Relaxed point defects in HfTa3Ni2 (Fmm2)

Each is one defect in a periodic cell, named by the atoms that it adds and removes. Nearby atoms may have rearranged, and its site needn't be the most stable one. Unless it was free, the lattice is the bulk crystal's, which may come from another functional.

One Hf vacancy (Hf7Ni16Ta24), relaxed in r2SCAN:
47
Lattice="9.8088 0 0 -4.9044 8.8103 0 4.9044 0 8.834" pbc="T T T"
Ta 2.487 1.422 0.048
Ta 7.322 1.422 0.048
Ta 0 3.033 0.027
Ta 4.904 2.988 0.008
Ta 0 5.821 0.008
Ta 4.904 5.776 0.027
Ta -2.418 7.388 0.048
Ta 2.417 7.388 0.048
Ta 9.809 -0.001 1.059
Hf 4.904 -0.001 1.45
Hf 2.452 4.405 1.433
Hf 7.357 4.405 1.433
Ni 1.201 2.157 2.209
Ni 3.669 2.209 2.236
Ni 6.139 2.209 2.236
Ni 8.608 2.157 2.209
Ni -1.235 6.6 2.236
Ni 1.235 6.6 2.236
Ni 3.704 6.652 2.209
Ni 6.105 6.652 2.209
Ta 2.35 -0.001 2.984
Ta 7.459 -0.001 2.984
Ta 0 4.38 3.04
Ta 4.904 4.43 3.04
Ta 4.904 1.427 4.372
Ta 9.809 1.393 4.438
Ta 2.447 2.989 4.428
Ta 7.361 2.989 4.428
Ta 2.457 5.82 4.428
Ta 7.352 5.82 4.428
Ta 0 7.382 4.372
Ta 4.904 7.416 4.438
Hf 7.217 -0.001 5.916
Hf 12.4 -0.001 5.916
Hf 4.904 4.414 5.851
Hf 9.809 4.396 5.851
Ni 3.717 2.188 6.695
Ni 6.092 2.188 6.695
Ni 8.57 2.174 6.654
Ni 11.047 2.174 6.654
Ni 1.188 6.622 6.695
Ni 3.666 6.635 6.654
Ni 6.143 6.635 6.654
Ni 8.621 6.622 6.695
Ta 9.809 -0.001 7.446
Ta 2.452 4.405 7.439
Ta 7.357 4.405 7.439

One Ta vacancy (Hf8Ni16Ta23), relaxed in r2SCAN:
47
Lattice="9.8088 0 0 -4.9044 8.8103 0 4.9044 0 8.834" pbc="T T T"
Ta 2.347 1.441 0.008
Ta 7.458 1.441 0.008
Ta 4.903 3.032 0.006
Ta -0.002 5.774 0.006
Ta -2.557 7.365 0.008
Ta 2.553 7.365 0.008
Hf -0.002 8.808 0.535
Hf 2.45 4.403 1.43
Hf 7.355 4.403 1.43
Hf 4.903 8.808 1.445
Ni 3.704 2.139 2.161
Ni 6.101 2.139 2.161
Ni 1.231 2.204 2.229
Ni 8.575 2.204 2.229
Ni 3.67 6.601 2.229
Ni 6.135 6.601 2.229
Ni -1.2 6.667 2.161
Ni 1.196 6.667 2.161
Ta -2.331 8.808 2.945
Ta 2.328 8.808 2.945
Ta -0.002 4.435 3.027
Ta 4.903 4.37 3.027
Ta 4.903 1.397 4.416
Ta 9.807 1.422 4.363
Ta 2.459 2.985 4.412
Ta 7.346 2.985 4.412
Ta 2.442 5.821 4.412
Ta 7.364 5.821 4.412
Ta -0.002 7.409 4.416
Ta 4.903 7.384 4.363
Hf 4.903 4.411 5.827
Hf 9.807 4.394 5.827
Hf 2.595 8.808 5.904
Hf 7.21 8.808 5.904
Ni 3.669 2.183 6.622
Ni 6.136 2.183 6.622
Ni 1.232 6.622 6.622
Ni 8.574 6.622 6.622
Ni 8.619 2.17 6.697
Ni 10.995 2.17 6.697
Ni 3.714 6.635 6.697
Ni 6.091 6.635 6.697
Ta 2.45 4.403 7.418
Ta 7.355 4.403 7.418
Ta -0.002 8.808 7.419
Ta 4.903 3.007 8.83
Ta 9.807 5.798 8.83

One Ni vacancy (Hf8Ni15Ta24), relaxed in r2SCAN:
47
Lattice="9.8088 0 0 -4.9044 8.8103 0 4.9044 0 8.834" pbc="T T T"
Ta 2.47 1.425 0.003
Ta -0.018 2.981 0.003
Ta 0.004 5.79 0.011
Ta 4.906 5.825 0.005
Ta -2.456 7.425 0.011
Ta 2.45 7.391 0.005
Hf 9.82 0.069 1.445
Hf 2.441 4.336 1.445
Hf 7.335 4.421 1.407
Hf 0.022 8.795 1.407
Ni 3.713 2.184 2.222
Ni 6.131 2.203 2.223
Ni 8.548 2.221 2.222
Ni -1.226 6.608 2.233
Ni 1.231 6.591 2.222
Ni 3.678 6.608 2.213
Ni 6.126 6.625 2.222
Ta 2.476 0.042 2.992
Ta -0.023 4.363 2.992
Ta 4.9 4.422 3.02
Ta 2.457 8.793 3.02
Ta 4.921 1.398 4.43
Ta 9.803 1.44 4.388
Ta 2.458 2.965 4.388
Ta 7.34 3.007 4.43
Ta 2.458 5.788 4.41
Ta 7.344 5.825 4.413
Ta 0.012 7.39 4.413
Ta 4.898 7.427 4.41
Hf 12.269 0.005 5.807
Hf 4.91 4.409 5.841
Hf 9.801 4.4 5.807
Hf 2.447 8.807 5.841
Ni 3.676 2.209 6.633
Ni 6.131 2.203 6.633
Ni 8.585 2.196 6.633
Ni 11.035 2.203 6.638
Ni 1.224 6.606 6.641
Ni 3.678 6.608 6.647
Ni 6.133 6.609 6.641
Ni 8.583 6.608 6.641
Ta 2.442 4.408 7.421
Ta 4.915 8.808 7.421
Ta 4.905 0.008 7.466
Ta 7.356 4.397 7.466
Ta 12.251 1.397 8.821
Ta 9.819 3.008 8.821
